Relaxed surfaces of TaNiGe (Pnma)

Miller indices refer to the conventional cell with roughly a = 6.2 Å, b = 3.7 Å, c = 7.2 Å. A slab's termination, or an adsorbate's site, needn't be the most stable one. Unless it was free, the lattice is the bulk crystal's, which may come from another functional.

A (210) slab with H added as an adsorbate (16 Ge, 1 H, 16 Ni and 16 Ta atoms), relaxed in RPBE with the first 24 atoms held:
49
Lattice="7.2752 0 0 0 9.8964 0 0 0 23.7499" pbc="T T F"
Ge 6.386 2.38 6.123
Ge 4.526 7.329 6.123
Ta 5.086 4.727 6.731
Ta 5.827 9.675 6.731
Ni 4.093 1.839 6.98
Ni 6.819 6.788 6.98
Ge 2.689 3.737 7.202
Ni 0.388 4.25 7.175
Ge 0.949 8.685 7.202
Ni 3.25 9.198 7.175
Ta 1.275 1.435 7.54
Ta 2.362 6.383 7.54
Ge 4.499 0.392 8.886
Ta 6.011 2.635 8.89
Ge 6.414 5.34 8.886
Ta 4.902 7.584 8.89
Ni 4.048 4.753 9.216
Ni 6.865 9.701 9.216
Ni 3.15 2.248 9.501
Ni 0.488 7.196 9.501
Ta 1.381 4.227 9.761
Ta 2.257 9.176 9.761
Ge 0.888 1.609 10.155
Ge 2.75 6.558 10.155
Ge 4.524 3.335 11.095
Ge 6.396 8.282 11.108
Ta 5.011 0.719 11.483
Ta 5.891 5.669 11.482
Ni 6.788 2.71 11.739
Ni 4.125 7.659 11.749
Ni 0.415 0.189 12.023
Ni 3.221 5.135 12.02
Ta 2.375 2.307 12.376
Ge 0.859 4.563 12.36
Ta 1.292 7.262 12.368
Ge 2.778 9.512 12.373
Ta 4.879 3.522 13.714
Ta 5.991 8.502 13.724
Ge 6.321 1.267 13.986
Ge 4.566 6.169 13.994
Ni 4.014 0.698 14.145
Ni 6.873 5.662 14.066
Ni 0.445 3.148 14.281
Ni 3.185 8.082 14.329
Ta 1.399 0.232 14.5
Ta 2.176 5.187 14.514
H 4.398 9.107 14.956
Ge 2.718 2.59 15.147
Ge 0.859 7.528 15.136

A (210) slab with H added as an adsorbate (16 Ge, 1 H, 16 Ni and 16 Ta atoms), relaxed in RPBE with the first 24 atoms held:
49
Lattice="7.2752 0 0 0 9.8964 0 0 0 23.7499" pbc="T T F"
Ge 6.386 2.38 6.123
Ge 4.526 7.329 6.123
Ta 5.086 4.727 6.731
Ta 5.827 9.675 6.731
Ni 4.093 1.839 6.98
Ni 6.819 6.788 6.98
Ge 2.689 3.737 7.202
Ni 0.388 4.25 7.175
Ge 0.949 8.685 7.202
Ni 3.25 9.198 7.175
Ta 1.275 1.435 7.54
Ta 2.362 6.383 7.54
Ge 4.499 0.392 8.886
Ta 6.011 2.635 8.89
Ge 6.414 5.34 8.886
Ta 4.902 7.584 8.89
Ni 4.048 4.753 9.216
Ni 6.865 9.701 9.216
Ni 3.15 2.248 9.501
Ni 0.488 7.196 9.501
Ta 1.381 4.227 9.761
Ta 2.257 9.176 9.761
Ge 0.888 1.609 10.155
Ge 2.75 6.558 10.155
Ge 4.522 3.347 11.094
Ge 6.381 8.284 11.088
Ta 5.018 0.726 11.486
Ta 5.902 5.663 11.502
Ni 6.791 2.715 11.738
Ni 4.122 7.643 11.744
Ni 0.401 0.19 12.028
Ni 3.228 5.156 12.051
Ta 1.263 7.255 12.344
Ge 2.77 9.506 12.349
Ta 2.372 2.315 12.358
Ge 0.882 4.564 12.386
Ta 4.914 3.479 13.706
Ta 5.987 8.427 13.697
Ni 4.032 0.667 14.063
Ge 6.331 1.18 14.053
Ni 6.912 5.628 14.095
Ge 4.581 6.117 14.076
Ni 3.192 8.049 14.229
Ni 0.479 3.074 14.262
Ta 1.448 0.184 14.521
Ta 2.213 5.069 14.685
Ge 0.898 7.505 15.094
Ge 2.766 2.484 15.152
H 2.6 5.437 16.398

A (210) slab with N added as an adsorbate (16 Ge, 1 N, 16 Ni and 16 Ta atoms), relaxed in RPBE with the first 24 atoms held:
49
Lattice="7.2752 0 0 0 9.8964 0 0 0 23.7499" pbc="T T F"
Ge 6.386 2.38 6.123
Ge 4.526 7.329 6.123
Ta 5.086 4.727 6.731
Ta 5.827 9.675 6.731
Ni 4.093 1.839 6.98
Ni 6.819 6.788 6.98
Ge 2.689 3.737 7.202
Ni 0.388 4.25 7.175
Ge 0.949 8.685 7.202
Ni 3.25 9.198 7.175
Ta 1.275 1.435 7.54
Ta 2.362 6.383 7.54
Ge 4.499 0.392 8.886
Ta 6.011 2.635 8.89
Ge 6.414 5.34 8.886
Ta 4.902 7.584 8.89
Ni 4.048 4.753 9.216
Ni 6.865 9.701 9.216
Ni 3.15 2.248 9.501
Ni 0.488 7.196 9.501
Ta 1.381 4.227 9.761
Ta 2.257 9.176 9.761
Ge 0.888 1.609 10.155
Ge 2.75 6.558 10.155
Ge 4.533 3.322 11.147
Ge 6.371 8.284 11.082
Ta 5.911 5.652 11.447
Ta 5.005 0.711 11.478
Ni 4.112 7.675 11.713
Ni 6.794 2.697 11.754
Ni 0.396 0.193 12.02
Ni 3.194 5.103 12.001
Ta 2.356 2.314 12.388
Ge 0.86 4.576 12.385
Ta 1.239 7.273 12.356
Ge 2.754 9.512 12.355
Ta 6.05 8.448 13.705
Ge 4.545 6.243 13.792
Ta 4.768 3.534 13.898
Ge 6.289 1.23 14.018
Ni 3.999 0.673 14.053
Ni 6.839 5.636 14.067
Ni 0.456 3.1 14.252
Ni 3.104 8.036 14.253
Ta 1.335 0.052 14.512
Ta 2.276 5.058 14.602
Ge 0.87 7.399 15.176
Ge 2.518 2.235 15.302
N 3.61 3.855 15.515

A (210) slab with N added as an adsorbate (16 Ge, 1 N, 16 Ni and 16 Ta atoms), relaxed in RPBE with the first 24 atoms held:
49
Lattice="7.2752 0 0 0 9.8964 0 0 0 23.7499" pbc="T T F"
Ge 6.386 2.38 6.123
Ge 4.526 7.329 6.123
Ta 5.086 4.727 6.731
Ta 5.827 9.675 6.731
Ni 4.093 1.839 6.98
Ni 6.819 6.788 6.98
Ge 2.689 3.737 7.202
Ni 0.388 4.25 7.175
Ge 0.949 8.685 7.202
Ni 3.25 9.198 7.175
Ta 1.275 1.435 7.54
Ta 2.362 6.383 7.54
Ge 4.499 0.392 8.886
Ta 6.011 2.635 8.89
Ge 6.414 5.34 8.886
Ta 4.902 7.584 8.89
Ni 4.048 4.753 9.216
Ni 6.865 9.701 9.216
Ni 3.15 2.248 9.501
Ni 0.488 7.196 9.501
Ta 1.381 4.227 9.761
Ta 2.257 9.176 9.761
Ge 0.888 1.609 10.155
Ge 2.75 6.558 10.155
Ge 4.526 3.349 11.085
Ge 6.387 8.286 11.088
Ta 5.022 0.725 11.48
Ta 5.905 5.673 11.528
Ni 6.795 2.733 11.728
Ni 4.116 7.646 11.743
Ni 0.412 0.191 12.029
Ni 3.242 5.152 12.041
Ta 2.387 2.311 12.358
Ge 0.885 4.58 12.393
Ta 1.262 7.264 12.36
Ge 2.77 9.512 12.355
Ta 4.921 3.488 13.69
Ta 5.905 8.484 13.674
Ge 6.328 1.189 14.033
Ni 4.04 0.688 14.067
Ni 6.881 5.609 14.148
Ge 4.565 6.149 14.074
Ni 0.495 3.03 14.206
Ni 3.159 8.078 14.238
Ta 1.479 0.318 14.531
Ta 2.144 5.137 14.662
Ge 0.847 7.7 15.123
Ge 2.802 2.544 15.163
N 0.859 5.926 15.829

A (210) slab (16 Ge, 16 Ni and 16 Ta atoms), relaxed in RPBE with the first 24 atoms held:
48
Lattice="7.2752 0 0 0 9.8964 0 0 0 23.7499" pbc="T T F"
Ge 6.386 2.38 6.123
Ge 4.526 7.329 6.123
Ta 5.086 4.727 6.731
Ta 5.827 9.675 6.731
Ni 4.093 1.839 6.98
Ni 6.819 6.788 6.98
Ge 2.689 3.737 7.202
Ni 0.388 4.25 7.175
Ge 0.949 8.685 7.202
Ni 3.25 9.198 7.175
Ta 1.275 1.435 7.54
Ta 2.362 6.383 7.54
Ge 4.499 0.392 8.886
Ta 6.011 2.635 8.89
Ge 6.414 5.34 8.886
Ta 4.902 7.584 8.89
Ni 4.048 4.753 9.216
Ni 6.865 9.701 9.216
Ni 3.15 2.248 9.501
Ni 0.488 7.196 9.501
Ta 1.381 4.227 9.761
Ta 2.257 9.176 9.761
Ge 0.888 1.609 10.155
Ge 2.75 6.558 10.155
Ge 4.527 3.338 11.095
Ge 6.388 8.286 11.095
Ta 5.022 0.719 11.487
Ta 5.893 5.668 11.488
Ni 6.789 2.698 11.75
Ni 4.125 7.647 11.75
Ni 0.413 0.194 12.033
Ni 3.225 5.142 12.033
Ta 2.373 2.314 12.359
Ge 0.859 4.557 12.363
Ta 1.266 7.262 12.36
Ge 2.779 9.506 12.362
Ta 4.913 3.515 13.708
Ta 6 8.463 13.709
Ge 6.329 1.213 14.048
Ge 4.584 6.161 14.046
Ni 4.028 0.701 14.073
Ni 6.886 5.65 14.074
Ni 0.458 3.11 14.27
Ni 3.181 8.059 14.27
Ta 1.45 0.221 14.519
Ta 2.188 5.17 14.518
Ge 2.749 2.569 15.126
Ge 0.889 7.517 15.125
